Relaxed point defects in AlSiNaO4 (I-4)

Each is one defect in a periodic cell, named by the atoms that it adds and removes. Nearby atoms may have rearranged, and its site needn't be the most stable one. Unless it was free, the lattice is the bulk crystal's, which may come from another functional.

One interstitial He atom (Al2HeNa2O8Si2), relaxed in r2SCAN with the lattice free:
15
Lattice="-5.0963 -0.0065 0.0114 -0.0066 -5.0116 0.1055 -0.017 -0.1608 7.4077" pbc="T T T"
Al -5 -0.168 0.246
Na -2.49 -2.704 0.498
O -4.423 -3.779 1.191
O -0.511 -1.48 1.162
Si -0.094 -2.702 2.145
He -2.729 -0.533 2.163
O -1.497 -3.299 2.693
O -4.193 -2.313 3.36
Al -2.647 -2.884 3.921
O -1.896 -1.662 4.949
O -3.102 -4.187 5.005
Na -5.073 -2.865 5.546
Si -2.476 -0.39 5.768
O -1.254 -4.735 6.739
O -3.664 -0.996 6.728
